Relaxed crystal structures

SmCu3Al4O12 (Im-3), relaxed in r2SCAN+U:
{"group": "Im-3", "cell": {"a": 7.136}, "sites": [["Sm", "2a", 0, 0, 0], ["Cu", "6b", 0, 0.5, 0.5], ["Al", "8c", 0.25, 0.25, 0.25], ["O", "24g", 0, 0.1753, 0.306]]}

NdCu3Al4O12 (Im-3), relaxed in r2SCAN+U:
{"group": "Im-3", "cell": {"a": 7.156}, "sites": [["Nd", "2a", 0, 0, 0], ["Cu", "6b", 0, 0.5, 0.5], ["Al", "8c", 0.25, 0.25, 0.25], ["O", "24g", 0, 0.176, 0.3073]]}

BaCu3Sn4O12 (Im-3), relaxed in r2SCAN+U:
{"group": "Im-3", "cell": {"a": 7.746}, "sites": [["Ba", "2a", 0, 0, 0], ["Cu", "6b", 0, 0.5, 0.5], ["Sn", "8c", 0.25, 0.25, 0.25], ["O", "24g", 0, 0.1762, 0.313]]}

LaCu3Ga4O12 (Im-3), relaxed in r2SCAN+U:
{"group": "Im-3", "cell": {"a": 7.352}, "sites": [["La", "2a", 0, 0, 0], ["Cu", "6b", 0, 0.5, 0.5], ["Ga", "8c", 0.25, 0.25, 0.25], ["O", "24g", 0, 0.1707, 0.3124]]}

Cu3CdSi4O12 (Im-3), relaxed in r2SCAN+U:
{"group": "Im-3", "cell": {"a": 6.945}, "sites": [["Cd", "2a", 0, 0, 0], ["Cu", "6b", 0, 0.5, 0.5], ["Si", "8c", 0.25, 0.25, 0.25], ["O", "24g", 0, 0.1953, 0.2956]]}
